Relaxed point defects in Ta4C2N (R-3m)

Each is one defect in a periodic cell, named by the atoms that it adds and removes. Nearby atoms may have rearranged, and its site needn't be the most stable one. Unless it was free, the lattice is the bulk crystal's, which may come from another functional.

Na in place of one Ta atom (C18N9NaTa35), relaxed in r2SCAN:
63
Lattice="-1.5682 -0.9054 -10.0357 -7.841 0.9054 10.0357 10.9774 6.3378 -20.0715" pbc="T T T"
Ta 9.416 5.436 -26.355
Ta 6.237 3.601 -23.881
C 4.709 4.527 -22.669
C 7.815 4.512 -22.654
Ta 4.71 2.719 -21.451
Ta 3.131 5.426 -21.454
Ta 6.286 5.426 -21.456
Na 9.413 5.434 -21.248
N 3.149 3.621 -20.082
N 6.269 3.619 -20.08
Ta 4.703 4.541 -18.712
Ta 7.854 4.534 -18.74
C 4.701 2.714 -17.498
C 3.141 5.434 -17.488
C 6.278 5.442 -17.491
C 9.415 5.436 -17.501
Ta 3.142 3.628 -16.308
Ta 6.282 3.627 -16.338
Ta 4.712 6.333 -16.288
Ta 7.853 6.34 -16.308
Ta 0.003 1.81 -13.801
Ta 3.135 1.81 -13.805
Ta 4.743 4.504 -13.843
Ta 1.569 4.553 -13.788
C 0 0 -12.622
C -1.566 2.72 -12.633
C 1.571 2.722 -12.621
C 4.708 2.718 -12.634
C 3.167 5.416 -12.618
Ta -1.576 0.904 -11.419
Ta 1.571 0.907 -11.386
Ta 0.001 3.636 -11.42
Ta 3.144 3.636 -11.418
N -1.478 -0.854 -9.97
N -3.131 1.822 -10.046
N 0.018 1.805 -10.017
N 3.125 1.804 -10.014
N 1.573 4.43 -9.976
Ta 0.013 0.008 -8.656
Ta -1.557 2.708 -8.676
Ta 1.57 2.713 -8.658
Ta 4.7 2.714 -8.676
Ta 3.135 5.437 -8.703
C -1.565 0.908 -7.452
C 0.011 3.621 -7.455
C 3.143 3.626 -7.453
C 1.573 0.908 -7.409
Ta -3.128 1.813 -6.272
Ta 0 1.82 -6.253
Ta 3.149 1.818 -6.263
Ta 1.576 4.536 -6.273
Ta -6.272 0.003 -3.766
Ta -3.113 -0.013 -3.752
Ta -1.569 2.761 -3.808
Ta -0.024 -0.014 -3.746
C -4.698 0.905 -2.586
C -1.567 0.94 -2.582
Ta -3.121 1.81 -1.382
N -6.269 0.018 0.019
N -3.218 0.052 0.06
Ta -1.565 0.902 1.333
Ta -4.707 0.908 1.378
C -3.13 1.814 2.582

Na in place of one C atom (C17N9NaTa36), relaxed in r2SCAN:
63
Lattice="-1.5682 -0.9054 -10.0357 -7.841 0.9054 10.0357 10.9774 6.3378 -20.0715" pbc="T T T"
Ta 9.772 5.642 -26.371
Na 7.841 4.527 -25.908
Ta 6.237 3.601 -23.815
C 4.695 4.537 -22.666
C 7.851 4.533 -22.692
Ta 4.703 2.715 -21.471
Ta 6.29 5.42 -21.456
Ta 3.139 5.42 -21.435
Ta 9.404 5.43 -21.415
N 6.292 3.632 -20.109
N 4.714 6.329 -20.102
Ta 4.71 4.521 -18.74
Ta 7.963 4.598 -18.678
C 3.184 5.395 -17.578
C 6.233 5.396 -17.576
C 4.71 2.719 -17.495
Ta 3.127 3.636 -16.342
Ta 6.301 3.638 -16.341
Ta 4.709 6.369 -16.317
Ta 7.487 6.554 -16.336
Ta -0.001 1.781 -13.791
Ta 3.137 1.811 -13.833
Ta 1.608 4.507 -13.779
Ta 4.707 4.528 -13.832
C 4.705 2.716 -12.654
C 0 0 -12.609
C -1.564 2.703 -12.63
C 1.574 2.708 -12.625
C 3.149 5.441 -12.626
Ta -1.577 0.914 -11.4
Ta 1.58 0.912 -11.419
Ta -0.002 3.643 -11.42
Ta 3.154 3.629 -11.415
N -1.55 -0.895 -10.061
N -0.003 1.823 -10.066
N 3.149 1.818 -10.068
N 1.575 4.505 -10.07
N 4.69 4.538 -10.067
Ta -0.007 -0.004 -8.729
Ta -1.57 2.724 -8.704
Ta 1.57 2.73 -8.732
Ta 4.713 2.721 -8.708
Ta 3.014 5.506 -8.634
C 1.574 0.909 -7.537
C -1.577 0.966 -7.542
C -0.051 3.606 -7.54
C 3.2 3.606 -7.543
Ta -3.128 1.795 -6.306
Ta 0.029 1.799 -6.281
Ta 3.119 1.801 -6.278
Ta 1.578 4.112 -6.3
Ta -6.299 0.014 -3.755
Ta 0.023 0.013 -3.75
Ta -1.566 2.718 -3.796
Ta -3.134 0.044 -3.743
C -4.708 0.914 -2.59
C -1.554 0.912 -2.59
Ta -3.121 1.823 -1.38
N -3.152 0.017 -0.035
N -1.566 2.698 -0.031
Ta -4.692 0.9 1.304
Ta -1.566 0.762 1.402
C -3.118 1.873 2.493

Na in place of one N atom (C18N8NaTa36), relaxed in r2SCAN:
63
Lattice="-1.5682 -0.9054 -10.0357 -7.841 0.9054 10.0357 10.9774 6.3378 -20.0715" pbc="T T T"
Ta 9.407 5.431 -26.335
Ta 6.287 3.629 -23.89
C 4.767 4.488 -22.764
C 7.837 4.524 -22.661
Ta 4.696 2.711 -21.439
Ta 6.266 5.439 -21.43
Ta 9.346 5.396 -21.385
N 6.265 3.617 -20.073
N 4.643 6.333 -20.055
Ta 4.688 4.539 -18.697
Ta 7.845 4.53 -18.701
C 4.707 2.718 -17.488
C 3.132 5.44 -17.47
C 6.275 5.432 -17.482
C 9.412 5.434 -17.483
Ta 3.146 3.625 -16.297
Ta 6.271 3.621 -16.324
Ta 7.846 6.338 -16.294
Ta 4.74 6.319 -16.245
Ta 0.014 1.808 -13.816
Ta 3.115 1.799 -13.798
Ta 1.567 4.521 -13.805
Ta 4.693 4.491 -13.848
C -1.571 2.789 -12.727
C 1.561 2.707 -12.619
C 4.683 2.704 -12.626
C 3.131 5.413 -12.625
C -0.047 -0.028 -12.538
Ta 4.851 6.105 -11.518
Ta 1.542 0.89 -11.399
Ta 0.003 3.612 -11.394
Ta 3.115 3.616 -11.408
N -0.034 1.76 -10.02
N 3.124 1.804 -10.018
N 1.538 4.475 -10.032
N 4.721 4.483 -10.038
Ta -1.567 2.696 -8.661
Ta 1.559 2.716 -8.663
Ta 4.721 2.726 -8.684
Ta 3.102 5.361 -8.684
Ta 0.182 0.105 -8.434
C -1.564 0.898 -7.434
C 0.001 3.624 -7.446
C 3.139 3.614 -7.434
C 1.642 0.948 -7.314
Ta -3.129 1.818 -6.262
Ta 1.571 4.531 -6.258
Ta 3.165 1.828 -6.229
Ta 0.001 1.851 -6.21
Ta -6.268 0.014 -3.78
Ta -3.142 0.002 -3.769
Ta -1.605 2.724 -3.813
Ta -0.008 -0.005 -3.722
C -4.716 0.903 -2.583
C -1.587 0.91 -2.589
Ta -0.128 2.053 -1.481
Ta -3.152 1.795 -1.372
Na -8.939 0.27 -0.142
N -3.196 0 0.004
N -1.599 2.752 -0.002
Ta -4.709 0.898 1.373
Ta -1.646 0.912 1.351
C -3.141 1.816 2.602
